Relaxed structures: P-6m2 WN(0001) on P63/mmc V2AlC(0001)

7 cells of WN(0001) on 7 of V2AlC(0001), with [5-1-40] along [5-4-10]; the film is strained by +1.2% and +1.2% in the plane and −0.8% along its normal. The learned potential PET-MAD placed the film on the substrate, for up to three pairs of terminations. DFT then relaxed up to 6 Å on each side of the interface, with the rest of the substrate held and the rest of the film rigid, and the same atoms of each slab alone.

The interface (14 Al, 14 C, 28 N, 28 V and 28 W atoms), relaxed in r2SCAN+rVV10:
112
Lattice="-1.4399 7.4818 0 -5.7595 -4.9878 0 0 0 38.4" pbc="T T F"
Al -5.758 -3.321 7.697
Al -4.318 -0.827 7.697
Al -1.438 -0.827 7.697
Al -5.758 1.667 7.697
Al -2.878 1.667 7.697
Al -4.318 4.161 7.697
Al -1.438 4.161 7.697
V -5.759 -1.661 9.901
V -2.879 -1.661 9.901
V -4.319 0.833 9.901
V -1.439 0.833 9.901
V -5.759 3.327 9.901
V -2.879 3.327 9.901
V -1.439 5.821 9.901
C -5.759 -4.984 11.025
C -4.319 -2.49 11.025
C -5.759 0.004 11.025
C -2.88 0.003 11.025
C -4.319 2.497 11.025
C -1.44 2.497 11.025
C -2.88 4.991 11.025
V -5.759 -3.323 12.157
V -4.319 -0.829 12.157
V -1.439 -0.829 12.157
V -5.759 1.665 12.157
V -2.879 1.665 12.157
V -4.319 4.159 12.157
V -1.439 4.159 12.157
Al -5.76 -1.663 14.305
Al -2.88 -1.663 14.305
Al -4.32 0.831 14.305
Al -1.44 0.831 14.305
Al -5.76 3.325 14.305
Al -2.88 3.325 14.305
Al -1.44 5.819 14.305
V -4.318 4.17 16.45
V -5.772 -3.332 16.451
V -4.317 -0.846 16.465
V -1.427 -0.822 16.465
V -5.747 1.654 16.451
V -2.893 1.668 16.465
V -1.439 4.156 16.466
C -2.879 0.001 17.55
C -4.305 -2.495 17.578
C -5.736 -0.045 17.569
C -0.005 0.011 17.58
C -4.326 2.484 17.58
C -1.489 2.499 17.57
C -2.85 5.031 17.567
V -5.786 -1.764 18.711
V -2.841 -1.629 18.749
V -5.761 3.325 18.682
V -2.953 3.405 18.71
V -1.336 5.843 18.71
V -4.308 0.785 18.753
V -1.487 0.849 18.752
W -5.912 -3.921 20.984
W -3.337 -2.887 20.984
W -5.558 -0.929 21
W -5.165 1.842 20.985
W -2.365 2.784 21.001
W -2.178 5.647 20.999
W -2.884 0.005 21.05
N -4.957 -2.574 22.476
N -2.321 -1.546 22.52
N -4.511 0.29 22.517
N -1.825 1.271 22.519
N -6.815 1.998 22.475
N -4.085 3.088 22.476
N -1.447 4.163 22.484
W -5.954 -3.916 23.852
W -3.308 -2.854 23.853
W -5.558 -1.045 23.858
W -2.883 0.007 23.875
W -5.152 1.803 23.852
W -2.457 2.847 23.857
W -2.078 5.702 23.857
N -4.946 -2.607 25.289
N -2.276 -1.542 25.289
N -4.533 0.247 25.291
N -1.855 1.308 25.288
N -6.796 2.021 25.29
N -4.12 3.092 25.289
N -1.448 4.162 25.285
W -3.3 -2.844 26.698
W -5.563 -1.063 26.698
W -2.889 0.006 26.698
W -0.215 1.075 26.698
W -5.151 1.788 26.698
W -2.477 2.856 26.698
W -2.066 5.707 26.698
N -4.945 -2.606 28.05
N -2.271 -1.537 28.05
N -4.534 0.244 28.05
N -1.86 1.313 28.05
N -6.796 2.026 28.05
N -4.122 3.095 28.05
N -1.448 4.163 28.05
W -3.3 -2.842 29.596
W -5.562 -1.06 29.596
W -2.888 0.008 29.596
W -0.214 1.077 29.596
W -5.151 1.79 29.596
W -2.477 2.858 29.596
W -2.066 5.709 29.596
N -4.948 -2.603 30.709
N -2.274 -1.534 30.709
N -4.537 0.247 30.709
N -1.862 1.316 30.709
N -6.799 2.028 30.709
N -4.125 3.097 30.709
N -1.451 4.166 30.709

The strained slab of P-6m2 WN(0001) alone (28 N and 28 W atoms), relaxed in r2SCAN+rVV10:
56
Lattice="-1.4399 7.4818 0 -5.7595 -4.9878 0 0 0 23.04" pbc="T T F"
W -3.315 -2.866 6.691
W -5.578 -1.085 6.691
W -2.904 -0.017 6.69
W -0.23 1.052 6.691
W -5.166 1.765 6.691
W -2.492 2.834 6.691
W -2.081 5.685 6.691
N -4.963 -2.63 8.089
N -2.288 -1.561 8.089
N -4.551 0.22 8.089
N -1.877 1.289 8.089
N -6.814 2.002 8.089
N -4.14 3.071 8.089
N -1.466 4.14 8.089
W -3.313 -2.858 9.478
W -5.575 -1.077 9.478
W -2.901 -0.008 9.478
W -0.227 1.061 9.478
W -5.164 1.774 9.478
W -2.49 2.842 9.478
W -2.079 5.693 9.478
N -4.956 -2.621 10.918
N -2.282 -1.552 10.918
N -4.544 0.229 10.918
N -1.87 1.298 10.918
N -6.807 2.01 10.918
N -4.133 3.079 10.918
N -1.459 4.148 10.918
W -3.308 -2.852 12.333
W -5.571 -1.07 12.333
W -2.897 -0.001 12.333
W -0.223 1.067 12.333
W -5.159 1.78 12.333
W -2.485 2.849 12.333
W -2.074 5.699 12.333
N -4.953 -2.613 13.685
N -2.279 -1.544 13.685
N -4.542 0.237 13.685
N -1.868 1.306 13.685
N -6.804 2.018 13.685
N -4.13 3.087 13.685
N -1.456 4.156 13.685
W -3.308 -2.849 15.231
W -5.57 -1.068 15.231
W -2.896 0.001 15.231
W -0.222 1.07 15.231
W -5.159 1.782 15.231
W -2.485 2.851 15.231
W -2.074 5.701 15.231
N -4.956 -2.611 16.344
N -2.282 -1.542 16.344
N -4.544 0.24 16.344
N -1.87 1.308 16.344
N -6.807 2.021 16.344
N -4.133 3.09 16.344
N -1.459 4.159 16.344

The interface (14 Al, 14 C, 28 N, 28 V and 28 W atoms), relaxed in r2SCAN+rVV10:
112
Lattice="-1.4399 7.4818 0 -5.7595 -4.9878 0 0 0 35.84" pbc="T T F"
Al -5.758 -3.321 6.714
Al -4.318 -0.827 6.714
Al -1.438 -0.827 6.714
Al -5.758 1.667 6.714
Al -2.878 1.667 6.714
Al -4.318 4.161 6.714
Al -1.438 4.161 6.714
V -5.759 -1.661 8.918
V -2.879 -1.661 8.918
V -4.319 0.833 8.918
V -1.439 0.833 8.918
V -5.759 3.327 8.918
V -2.879 3.327 8.918
V -1.439 5.821 8.918
C -5.759 -4.984 10.042
C -4.319 -2.49 10.042
C -5.759 0.004 10.042
C -2.88 0.003 10.042
C -4.319 2.497 10.042
C -1.44 2.497 10.042
C -2.88 4.991 10.042
V -5.759 -3.323 11.174
V -4.319 -0.829 11.174
V -1.439 -0.829 11.174
V -5.759 1.665 11.174
V -2.879 1.665 11.174
V -4.319 4.159 11.174
V -1.439 4.159 11.174
Al -5.76 -1.663 13.322
Al -2.88 -1.663 13.322
Al -4.32 0.831 13.322
Al -1.44 0.831 13.322
Al -5.76 3.325 13.322
Al -2.88 3.325 13.322
Al -1.44 5.819 13.322
V -5.753 -3.293 15.469
V -4.319 -0.831 15.479
V -1.47 -0.841 15.47
V -5.736 1.643 15.47
V -2.891 1.675 15.494
V -1.446 4.143 15.492
V -4.303 4.16 15.493
C -4.305 -2.482 16.617
C -5.758 -0.018 16.617
C -2.897 0.008 16.618
C -0.001 0.002 16.559
C -4.314 2.519 16.604
C -1.464 2.488 16.599
C -2.862 4.972 16.602
V -1.438 0.802 17.622
V -5.791 3.341 17.619
V -1.413 5.839 17.621
V -5.777 -1.68 17.721
V -2.859 -1.666 17.724
V -4.327 0.853 17.723
V -2.88 3.329 17.821
N -4.318 -0.842 19.275
N -3.881 2.013 19.396
N -1.249 3.096 19.394
N -3.505 4.833 19.394
N -4.744 -3.687 19.469
N -1.642 0.209 19.465
N -6.567 0.949 19.467
W -5.351 -2.132 20.645
W -2.684 -1.091 20.645
W -4.918 0.698 20.645
W -2.257 1.766 20.674
W -4.528 3.551 20.676
W -1.848 4.625 20.676
W -1.439 7.471 20.697
N -4.727 -3.681 22.092
N -4.318 -0.843 22.07
N -1.659 0.221 22.089
N -6.57 0.928 22.092
N -3.902 1.997 22.087
N -1.228 3.083 22.089
N -3.505 4.858 22.088
W -5.343 -2.142 23.512
W -2.68 -1.08 23.511
W -4.931 0.697 23.51
W -2.264 1.772 23.519
W -4.523 3.555 23.519
W -1.851 4.62 23.52
W -1.439 7.471 23.52
N -4.728 -3.694 24.929
N -4.317 -0.844 24.929
N -1.643 0.225 24.929
N -6.579 0.938 24.929
N -3.905 2.006 24.929
N -1.231 3.075 24.929
N -3.494 4.857 24.929
W -5.344 -2.142 26.375
W -2.67 -1.074 26.375
W -4.932 0.708 26.375
W -2.258 1.777 26.375
W -7.195 2.489 26.375
W -4.521 3.558 26.375
W -1.847 4.627 26.375
N -4.728 -3.688 27.732
N -4.316 -0.838 27.732
N -1.642 0.231 27.732
N -6.579 0.943 27.732
N -3.905 2.012 27.732
N -1.231 3.081 27.732
N -3.493 4.862 27.732
W -5.347 -2.145 29.153
W -2.672 -1.076 29.153
W -4.935 0.706 29.153
W -2.261 1.774 29.153
W -4.524 3.556 29.153
W -1.85 4.625 29.153
W -1.438 7.475 29.153

The strained slab of P-6m2 WN(0001) alone (28 N and 28 W atoms), relaxed in r2SCAN+rVV10:
56
Lattice="-1.4399 7.4818 0 -5.7595 -4.9878 0 0 0 23.04" pbc="T T F"
N -4.733 -3.681 6.708
N -4.322 -0.831 6.708
N -1.648 0.238 6.708
N -6.584 0.95 6.708
N -3.91 2.019 6.709
N -1.236 3.088 6.708
N -3.499 4.869 6.708
W -5.351 -2.139 7.812
W -2.677 -1.07 7.812
W -0.002 -0.002 7.813
W -4.939 0.711 7.813
W -2.265 1.78 7.813
W -4.528 3.561 7.813
W -1.854 4.63 7.812
N -4.736 -3.684 9.342
N -4.324 -0.834 9.342
N -1.65 0.235 9.342
N -6.587 0.948 9.342
N -3.913 2.017 9.342
N -1.239 3.086 9.342
N -3.501 4.867 9.342
W -5.355 -2.142 10.705
W -2.681 -1.073 10.705
W -0.006 -0.004 10.705
W -4.943 0.708 10.705
W -2.269 1.777 10.705
W -4.532 3.559 10.705
W -1.858 4.627 10.705
N -4.738 -3.692 12.117
N -4.327 -0.841 12.117
N -1.653 0.227 12.117
N -6.59 0.94 12.117
N -3.916 2.009 12.117
N -1.241 3.078 12.117
N -3.504 4.859 12.117
W -5.354 -2.14 13.563
W -2.68 -1.071 13.563
W -0.006 -0.002 13.563
W -4.943 0.71 13.563
W -2.268 1.779 13.563
W -4.531 3.56 13.563
W -1.857 4.629 13.563
N -4.738 -3.686 14.92
N -4.326 -0.836 14.92
N -1.652 0.233 14.92
N -6.589 0.946 14.92
N -3.915 2.014 14.92
N -1.241 3.083 14.92
N -3.504 4.865 14.92
W -5.357 -2.142 16.341
W -2.683 -1.073 16.341
W -0.009 -0.005 16.341
W -4.946 0.708 16.341
W -2.272 1.777 16.341
W -4.534 3.558 16.341
W -1.86 4.627 16.341
